Relaxed structures: P42/mnm TaO2(100) on P-6m2 WC(11-20)

1 cell of TaO2(100) on 1 of WC(11-20), with [001] along [0001]; the film is strained by +1.7% and −0.7% in the plane and −0.9% along its normal. The learned potential PET-MAD placed the film on the substrate, for up to three pairs of terminations. DFT then relaxed up to 6 Å on each side of the interface, with the rest of the substrate held and the rest of the film rigid, and the same atoms of each slab alone.

The interface (8 C, 10 O, 5 Ta and 8 W atoms), relaxed in r2SCAN+rVV10:
31
Lattice="2.8329 0 0 0 5.0315 0 0 0 35.84" pbc="T T F"
C 1.417 0.961 6.596
W 0 2.423 6.563
W 0.001 0.006 7.86
C 1.415 3.365 7.891
C 1.415 0.836 9.361
W 0 2.526 9.361
W 0.001 0 10.805
C 1.414 3.351 10.81
C 1.416 0.841 12.255
W 2.832 2.514 12.262
C 1.416 3.348 13.715
W 0 5.03 13.704
C 1.416 0.831 15.139
W 0 2.52 15.178
W 0 5.018 16.567
C 1.416 3.351 16.66
O 1.416 0.849 17.887
Ta 0 2.482 18.159
O 1.416 3.48 19.393
O 0 1.137 19.924
Ta 1.416 4.953 20.651
O 0 3.968 21.826
O 1.417 1.393 22.213
Ta 0.001 2.481 23.155
O 1.414 3.553 24.251
O 0.002 1.084 24.595
Ta 1.42 4.979 25.597
O 2.833 3.892 26.721
O 1.413 1.245 27.18
Ta 2.832 2.468 27.984
O 1.415 2.798 29.265

The strained slab of P42/mnm TaO2(100) alone (10 O and 5 Ta atoms), relaxed in r2SCAN+rVV10:
15
Lattice="2.8329 0 0 0 5.0315 0 0 0 25.6" pbc="T T F"
O 1.419 2.099 6.731
Ta 0.002 2.473 7.969
O 1.418 3.73 8.702
O 0.002 1.077 9.24
Ta 1.419 4.965 10.369
O 0.002 3.822 11.33
O 1.418 1.332 11.743
Ta 0.003 2.425 12.799
O 1.416 3.497 13.894
O 0.004 1.028 14.239
Ta 1.422 4.922 15.24
O 0.002 3.836 16.365
O 1.415 1.189 16.823
Ta 0.001 2.412 17.628
O 1.417 2.741 18.908
